Relaxed structures: amorphous Hf65Ti18La17 oxide

A learned potential made each cell by melting and quenching, and DFT then relaxed it at 0 K.

A cell of the glass, with its volume free (Hf22La6O65Ti6), relaxed in r2SCAN+rVV10:
99
Lattice="10.9869 0 0 0 10.9869 0 0 0 10.9869" pbc="T T T"
O 10.59 0.282 0.141
O 1.751 2.918 0.1
O 3.272 10.482 0.124
Hf 0.511 4.401 0.298
Hf 5.279 0.024 0.648
O 1.509 8.297 0.607
O 7.948 3.287 0.672
O 7.114 0.943 0.768
Hf 9.114 1.557 0.962
O 6.412 5.657 1.073
La 8.252 7.658 1.086
O 3.96 1.551 1.368
La 1.658 0.752 1.534
Ti 4.722 3.134 1.497
O 10.332 3.143 1.551
O 3.73 8.001 1.802
O 3.807 4.551 2.128
O 1.042 5.694 2.098
O 8.448 9.645 2.298
Hf 7.604 4.365 2.361
O 9.082 5.693 2.422
Hf 5.093 6.479 2.435
O 6.127 2.857 2.597
Hf 1.761 7.824 2.585
O 10.498 7.934 2.584
O 6.395 7.994 2.619
O 5.481 10.624 2.634
O 10.234 0.824 2.681
O 1.547 2.704 2.992
O 1.249 9.799 2.992
Ti 6.855 9.763 3.346
Hf 10.199 9.873 3.295
Hf 2.14 4.534 3.426
O 3.249 6.439 3.53
Hf 10.498 2.691 3.632
O 6.375 5.475 3.64
Ti 10.383 6.28 3.632
O 8.432 3.038 3.734
O 7.758 0.298 4.214
O 0.059 4.543 4.321
Hf 6.579 2.106 4.504
O 1.06 7.108 4.52
O 4.648 2.647 4.704
O 9.325 6.83 4.938
O 6.872 8.983 5.056
O 0.248 1.765 5.225
O 9.905 9.916 5.252
O 2.576 4.516 5.409
Ti 3.148 6.745 5.393
O 3.663 8.452 5.46
La 7.015 6.676 5.732
O 4.728 5.93 5.81
O 6.609 3.669 5.945
O 6.309 0.743 6.03
Hf 4.412 3.882 6.207
Hf 7.89 10.303 6.208
Hf 0.242 0.364 6.597
La 10.719 7.943 6.577
O 1.404 9.737 6.669
O 9.295 2.851 6.84
La 0.45 3.849 6.967
O 2.319 6.865 7.083
O 8.412 5.4 7.286
O 8.127 8.37 7.275
Ti 7.822 3.581 7.366
Hf 3.225 8.971 7.36
O 9.476 0.018 7.485
O 4.245 2.384 7.492
Hf 5.446 0.799 7.826
O 0.944 1.63 7.917
O 5.055 8.147 8.003
O 3.729 10.752 8.034
O 6.956 10.439 8.111
O 2.351 4.148 8.217
O 6.896 2.194 8.266
O 4.898 5.022 8.29
O 10.771 6.432 8.284
Hf 3.087 5.92 8.766
Hf 6.783 8.618 8.91
O 10.879 9.157 8.998
Hf 9.144 5.599 9.205
O 2.505 8.095 9.159
La 2.797 1.971 9.255
O 7.564 4.177 9.342
Hf 9.558 10.588 9.505
O 10.379 4.103 9.66
O 7.385 6.772 9.727
O 5.381 1.127 9.895
O 8.72 1.483 9.932
Hf 5.918 5.313 10.001
Hf 0.573 7.566 9.983
Ti 7.011 2.299 10.147
O 1.669 5.789 10.245
O 8.31 9.293 10.253
O 4.328 6.53 10.406
O 5.57 9.18 10.689
O 5.334 3.499 10.777
O 10.01 6.565 10.833
Hf 3.59 8.5 10.868

A cell of the glass, with its volume free (Hf22La6O65Ti6), relaxed in r2SCAN+rVV10:
99
Lattice="11.0107 0 0 0 11.0107 0 0 0 11.0107" pbc="T T T"
Hf 7.96 0.936 0.013
O 0.837 10.798 0.192
O 11.004 4.227 0.38
O 6.657 10.622 0.716
O 2.131 5.758 0.83
O 9.217 10.673 1.062
O 2.922 3.379 1.216
Ti 7.817 9.148 1.161
O 7.765 2.537 1.288
O 6.165 8.14 1.287
Hf 9.805 2.969 1.586
O 4.675 5.728 1.586
O 4.189 9.75 1.7
La 7.264 5.989 1.824
O 0.092 7.789 1.787
Hf 0.266 5.822 1.923
Hf 0.117 0.066 2.059
La 3.613 1.05 2.097
O 0.431 1.948 2.097
O 9.406 4.799 2.165
O 8.583 8.05 2.409
Ti 3.388 4.607 2.462
O 1.793 10.582 2.968
Hf 5.156 8.754 3.144
O 1.817 5.41 3.18
O 5.829 1.309 3.253
Hf 7.203 2.649 3.421
O 9.159 2.038 3.484
O 3.723 3.029 3.502
O 6.55 4.507 3.517
Hf 10.198 8.218 3.687
O 10.139 10.29 3.67
O 10.434 6.178 3.892
O 6.353 7.246 4.041
O 6.643 9.773 3.951
O 4.16 10.451 4.13
O 3.581 7.914 4.203
Ti 2.504 9.503 4.346
O 1.136 8.131 4.357
O 4.044 5.314 4.538
Hf 2.188 6.337 4.989
Hf 9.806 0.776 5.081
Hf 5.799 0.417 5.168
Hf 5.989 5.674 5.22
O 8.966 7.822 5.275
O 0.552 1.588 5.391
O 7.096 2.341 5.426
O 1.811 4.189 5.442
Hf 3.694 3.38 5.489
Hf 7.141 8.724 5.72
Hf 9.656 5.948 5.81
O 7.842 10.847 5.818
O 7.821 5.019 5.868
O 4.408 1.567 6.095
O 10.045 3.937 6.139
O 2.305 9.786 6.095
O 0.562 6.367 6.263
O 5.507 9.822 6.418
O 10.339 10.3 6.413
Ti 8.331 3.285 6.712
O 5.149 4.351 6.654
O 6.134 7.15 6.683
Hf 0.774 3.025 6.791
O 9.264 1.666 6.923
O 2.981 6.444 6.999
O 2.815 3.313 7.442
Hf 1.008 10.302 7.526
O 8.043 8.926 7.602
La 4.045 8.655 7.799
Hf 8.701 10.783 7.754
O 9.63 6.162 7.946
O 0.913 1.315 8.062
Hf 4.001 5.01 8.181
Hf 0.874 6.439 8.231
O 8.304 3.756 8.422
O 0.977 8.42 8.389
O 2.799 10.476 8.547
O 0.504 4.211 8.636
La 3.751 1.484 8.71
La 7.246 7.265 8.988
O 10.36 10.594 9.048
O 7.585 0.71 9.134
O 5.043 6.316 9.343
O 2.474 5.84 9.414
O 5.694 9.126 9.436
Hf 9.646 4.841 9.585
O 3.884 3.772 9.754
Ti 0.328 1.087 9.941
O 10.912 6.458 10.085
O 1.791 2.071 10.267
Hf 1.948 4.061 10.529
La 10.838 8.694 10.545
O 8.138 5.604 10.604
O 3.47 8.445 10.607
O 8.462 8.507 10.649
O 9.836 1.981 10.663
O 4.375 0.524 10.784
Hf 3.777 6.598 10.943
Ti 4.909 9.817 10.973

A cell of the glass, with its volume free (Hf22La6O65Ti6), relaxed in r2SCAN+rVV10:
99
Lattice="10.8781 0 0 0 10.8781 0 0 0 10.8781" pbc="T T T"
O 9.44 8.775 0.008
O 10.703 6.357 0.199
O 3.547 9.817 0.243
Hf 3.499 5.534 0.51
Hf 0.841 2.637 0.63
O 5.23 1.469 0.68
O 0.911 9.163 0.834
O 2.694 2.04 0.891
Hf 9.39 4.798 0.856
O 5.155 6.502 0.993
La 9.497 10.864 1.037
Hf 6.906 2.573 1.242
O 7.678 5.902 1.311
Hf 10.345 7.745 1.665
O 0.414 4.136 1.849
Ti 6.652 7.479 1.808
O 5.865 9.155 1.919
O 10.864 1.489 2.096
O 8.828 3.291 2.116
O 8.407 8.355 2.333
O 7.492 1.023 2.418
O 2.88 5.153 2.36
La 3.443 0.486 2.46
O 6.127 3.707 2.659
O 9.852 5.936 2.655
O 1.172 7.237 2.969
O 10.586 9.298 3.069
Hf 0.97 5.312 3.375
O 3.328 8.981 3.422
O 6.077 7.029 3.463
Ti 9.758 1.992 3.648
O 5.246 0.129 3.891
La 7.929 4.97 3.927
Hf 5.253 8.942 3.925
O 3.209 2.275 4.05
La 4.37 4.275 4.138
Hf 1.456 8.924 4.143
O 1.673 0.04 4.206
Hf 8.912 9.018 4.221
O 9.119 0.311 4.267
Hf 7.039 1.005 4.421
O 0.269 2.596 4.606
O 8.311 2.692 4.56
O 8.535 7.113 4.795
O 7.102 9.649 4.913
O 2.173 4.705 5.004
O 5.807 2.537 5.328
O 10.813 5.649 5.281
Hf 1.919 1.618 5.366
O 10.282 8.764 5.701
O 5.07 8.353 5.847
O 1.872 8.507 6.061
O 4.638 5.521 6.346
Ti 1.084 4.665 6.511
O 8.291 4.971 6.521
Hf 9.419 6.619 6.509
O 3.745 0.852 6.594
O 6.899 0.423 6.782
O 1.367 0.249 7.002
O 1.302 2.883 7.044
Hf 6.499 9.258 6.96
Hf 5.464 1.929 7.147
La 3.491 7.549 7.347
O 7.82 7.779 7.329
Hf 0.388 9.299 7.35
O 10.465 5.043 7.831
O 2.022 5.635 7.767
Ti 4.83 4.935 8.003
O 9.545 2.372 8.066
Ti 3.309 0.013 8.162
O 7.086 2.54 8.201
O 4.237 3.217 8.187
O 10.403 7.673 8.236
O 4.751 9.445 8.169
O 9.998 10.694 8.154
Hf 0.439 1.481 8.377
Hf 8.5 4.144 8.365
Hf 8.186 0.865 8.532
O 6.556 4.941 8.466
O 2.043 9.305 8.73
O 7.475 9.778 8.798
O 4.837 0.889 9.01
O 2.4 1.323 9.169
O 4.51 6.202 9.267
Hf 8.533 7.985 9.343
Hf 0.785 5.487 9.514
O 8.54 5.941 9.556
Hf 3.954 2.39 10.21
O 10.499 3.894 10.184
O 10.861 1.214 10.333
O 2.206 4.186 10.326
Hf 6.486 5.636 10.415
O 7.814 0.941 10.494
O 2.284 6.933 10.456
O 6.829 7.742 10.456
Ti 2.192 8.81 10.593
La 5.828 10.081 10.576
O 7.713 3.845 10.654
O 4.942 4.099 10.818

A cell of the glass, with its volume free (Hf23La6O67Ti6), relaxed in r2SCAN+rVV10:
102
Lattice="10.8915 0 0 0 10.8915 0 0 0 10.8915" pbc="T T T"
Hf 6.59 6.369 0.21
O 7.837 1.759 0.26
O 4.29 9.252 0.282
O 1.787 2.368 0.4
O 6.777 4.25 0.502
O 1.391 7.011 0.699
O 8.192 10.274 0.979
O 10.541 4.639 1.155
O 5.532 2.17 1.263
O 4.754 6.13 1.329
O 2.698 4.533 1.448
O 6.985 7.976 1.361
O 3.346 0.572 1.506
Hf 3.573 2.566 1.5
O 9.734 6.996 1.777
O 2.377 8.952 1.802
Hf 0.364 2.724 1.921
O 8.722 3.285 2.049
Ti 8.331 1.044 2.076
Ti 3.95 9.99 2.135
O 10.472 9.374 2.17
Hf 8.544 8.702 2.349
O 5.79 10.297 2.287
Hf 6.589 3.512 2.403
O 10.159 1.075 2.458
Hf 0.864 7.807 2.593
Hf 3.623 5.449 2.943
O 2.119 2.366 3.013
O 4.676 3.738 2.996
Hf 9.475 5.178 2.96
O 7.411 5.323 3.081
O 7.146 1.789 3.311
O 8.276 10.439 3.465
O 2.685 7.154 3.648
O 10.677 3.639 3.659
O 0.236 6.198 3.748
Ti 10.531 10.474 3.845
O 1.348 10.807 3.798
O 3.907 10.23 4.13
Hf 6.069 0.241 4.239
O 8.601 7.805 4.246
O 0.22 8.628 4.469
Hf 2.633 1.145 4.615
O 4.63 1.709 4.687
O 4.654 5.636 4.709
O 2.415 4.596 4.841
La 6.665 6.629 5.087
Ti 10.162 7.22 5.21
O 9.363 5.455 5.284
O 9.931 0.117 5.48
Hf 0.456 4.117 5.469
O 6.059 9.495 5.474
O 1.162 2.126 5.63
Hf 2.828 6.568 5.587
O 7.094 0.966 5.916
La 4.634 3.6 6.146
Hf 4.032 9.459 6.145
O 4.565 7.5 6.238
O 6.889 4.215 6.302
O 0.916 6.04 6.337
O 3.097 0.329 6.597
O 9.676 3.095 6.611
O 2.193 8.358 6.672
O 9.789 7.764 6.938
Hf 10.675 1.262 6.959
La 8.059 9.823 6.99
Hf 7.59 2.432 7.153
O 3.49 5.551 7.415
O 6.923 6.991 7.404
O 1.2 3.769 7.565
La 8.698 5.452 7.779
O 10.558 10.181 7.818
O 8.879 1.101 8.018
O 5.634 2.312 8.012
Ti 1.749 5.386 8.051
Hf 0.597 8.502 8.093
O 4.621 9.339 8.079
Hf 5.072 7.25 8.296
O 1.027 1.332 8.637
O 0.57 6.597 8.813
La 3.451 0.33 8.983
O 7.749 3.426 9.058
O 7.719 9.916 9.283
O 10.225 4.473 9.48
O 5.435 5.555 9.532
Hf 0.825 3.026 9.645
O 1.888 9.418 9.572
O 3.364 7.075 9.696
O 1.974 4.709 9.777
O 6.143 7.927 9.881
O 10.261 8.362 9.959
O 5.504 0.509 10.079
Hf 6.078 2.457 10.115
La 9.743 10.75 10.07
O 4.159 3.231 10.375
O 8.472 5.939 10.426
Hf 3.705 5.217 10.621
Hf 10.51 6.456 10.667
Hf 8.804 3.701 10.835
Hf 6.419 9.73 10.82
O 10.282 2.244 10.864
Ti 2.663 8.378 10.86

A cell of the glass, with its volume free (Hf22La6O65Ti6), relaxed in r2SCAN+rVV10:
99
Lattice="10.7522 0 0 0 10.7522 0 0 0 10.7522" pbc="T T T"
O 3.062 8.584 0.056
O 9.83 0.08 0.347
O 6.774 2.606 0.331
Hf 4.974 1.659 0.526
O 0.763 2.869 0.731
O 5.505 10.319 0.742
O 4.753 5.334 0.839
O 7.287 5.68 0.817
O 1.723 5.155 0.851
O 2.427 0.425 1.109
O 3.409 2.829 1.24
O 10.198 6.541 1.207
Hf 8.275 7.384 1.151
O 8.962 3.641 1.387
O 0.571 8.864 1.396
Hf 10.638 4.527 1.783
O 6.226 7.752 1.756
Hf 2.54 9.35 1.862
O 8.074 9.418 1.858
Ti 9.813 10.307 2.088
Hf 3.341 5.279 2.175
Ti 6.155 9.479 2.299
O 5.897 1.258 2.418
Hf 1.829 2.021 2.381
Hf 7.417 2.684 2.359
O 2.291 7.087 2.46
O 5.956 3.894 2.741
O 8.734 1.059 2.794
Hf 6.286 5.832 2.771
Ti 0.387 7.568 2.864
O 4.231 9.092 2.892
O 0.351 0.498 3.218
O 8.181 6.552 3.16
O 0.236 3.136 3.295
O 9.886 8.742 3.35
O 2.563 3.861 3.381
O 4.481 6.324 3.519
O 10.737 5.683 3.556
O 1.688 8.919 3.847
O 2.83 1.1 3.873
O 8.567 3.383 4.09
O 6.381 9.796 4.093
Ti 9.648 1.878 4.277
Hf 3.339 7.764 4.419
La 5.036 0.908 4.513
O 6.715 5.32 4.791
Hf 1.167 4.348 4.859
Hf 8.79 5.52 4.891
O 2.134 6.119 5.142
La 8.37 9.276 5.147
Hf 1.645 10.746 5.179
O 3.601 9.693 5.434
O 8.599 0.926 5.528
O 0.429 1.876 5.457
O 6.268 2.657 5.65
O 9.556 7.22 5.621
O 10.289 4.586 6.047
O 0.24 9.629 6.023
O 4.107 7.288 6.278
Ti 6.302 4.36 6.366
O 6.743 7.975 6.356
O 2.078 3.842 6.622
O 5.832 0.269 6.792
O 4.589 4.543 6.784
O 2.224 0.884 6.93
O 7.925 5.365 6.892
Hf 5.044 9.058 6.857
Hf 2.965 5.762 7.078
Hf 10.67 8.012 7.123
Hf 7.521 1.612 7.171
Hf 0.622 2.383 7.459
O 9.217 2.741 7.532
O 8.821 9.012 7.543
La 4.196 2.251 7.696
O 1.575 7.102 7.677
O 6.515 3.167 8.055
Ti 9.433 4.72 8.051
Hf 7.553 7.28 8.086
O 9.659 6.574 8.348
O 3.616 9.298 8.268
O 10.622 0.846 8.62
O 6.142 8.734 8.679
O 6.14 6.056 8.829
O 7.909 0.66 8.916
O 0.221 3.987 8.883
O 2.148 2.278 8.977
O 0.267 8.944 9.045
O 2.793 5.323 9.088
Hf 9.208 9.92 9.304
La 1.893 10.676 9.321
O 8.327 4.454 9.458
O 4.376 0.603 9.614
O 4.537 3.28 9.831
Hf 4.766 9.331 9.91
La 9.289 2.369 10.136
Hf 6.253 4.598 10.112
La 1.223 6.996 10.058
O 8.337 8.198 10.056
Hf 2.49 3.721 10.266

A cell of the glass, with its volume free (Hf22La6O65Ti6), relaxed in r2SCAN+rVV10:
99
Lattice="10.903 0 0 0 10.903 0 0 0 10.903" pbc="T T T"
Hf 1.932 2.811 0.076
O 4.595 6.88 0.249
O 2.086 8.938 0.184
Ti 0.355 9.477 0.243
Hf 7.553 10.411 0.173
O 8.076 4.539 0.402
O 0.977 0.654 0.455
O 10.715 3.09 0.455
O 7.871 8.457 0.674
Ti 9.837 4.71 0.785
Hf 7.023 2.799 1.032
O 5.774 10.187 1.263
O 10.635 8.382 1.557
O 7.701 0.967 1.832
O 2.326 6.379 1.795
Ti 4.169 6.368 1.841
O 5.324 2.158 1.946
O 2.358 2.587 2.043
O 10.069 5.968 2.073
Hf 8.65 7.912 2.439
O 2.897 10.709 2.369
Hf 1.147 0.943 2.522
O 4.989 4.774 2.512
O 10.237 0.021 2.935
Hf 5.821 0.378 2.891
O 7.828 3.379 2.864
Hf 0.814 7.106 2.919
O 4.681 7.519 3.139
O 10.828 2.549 3.189
Hf 3.909 3.098 3.346
O 7.603 6.447 3.269
O 7.803 9.459 3.336
Hf 8.95 1.57 3.583
Hf 6.673 4.73 3.829
O 1.563 8.732 3.912
O 10.034 7.967 3.991
O 4.197 1.223 4.078
O 0.734 5.681 4.343
O 5.257 9.831 4.279
O 7.063 0.966 4.431
Hf 3.117 10.264 4.369
O 1.342 0.353 4.459
O 5.371 3.467 4.72
O 2.474 3.661 4.677
Hf 10.776 9.777 4.735
Hf 0.45 3.649 4.814
Ti 5.052 7.89 4.868
O 9.306 2.951 5.11
O 9.325 0.369 5.322
Hf 7.465 9.922 5.253
O 7.246 5.168 5.677
O 4.741 6.18 5.654
La 9.087 6.543 5.655
O 6.702 8.022 5.668
O 3.52 8.583 5.683
O 9.079 8.981 6.134
La 5.295 1.716 6.265
O 3.134 0.235 6.364
O 0.691 2.212 6.425
O 10.58 4.775 6.445
La 2.488 5.789 6.411
O 0.653 9.53 6.617
Hf 9.538 1.865 6.801
O 6.232 10.471 6.773
O 7.611 1.899 7.339
Hf 5.958 5.637 7.25
Hf 2.639 9.392 7.438
Ti 1.96 1.49 7.657
O 3.375 2.626 7.655
O 5.769 3.627 7.747
O 2.058 7.52 7.775
O 9.809 6.94 7.877
Hf 9.984 9.207 7.982
O 10.026 0.392 8.224
O 7.812 5.114 8.311
Ti 10.482 5.076 8.266
O 4.104 5.474 8.263
Hf 6.117 9.299 8.318
O 1.295 5.097 8.439
O 6.317 7.27 8.353
O 9.629 3.144 8.545
O 2.039 10.842 8.697
Hf 7.514 3.214 8.831
O 4.153 9.102 8.766
O 8.119 9.202 8.94
O 1.074 2.249 9.183
Hf 4.25 3.634 9.227
O 10.855 8.556 9.652
O 6.113 10.725 9.715
La 8.169 6.9 9.798
La 2.483 6.8 9.935
Hf 10.21 1.467 10.021
O 10.253 5.615 10.202
O 3.569 1.942 10.272
O 5.967 3.382 10.271
O 8.134 1.861 10.381
O 2.901 4.466 10.56
La 3.768 10.541 10.833
O 9.609 10.635 10.881
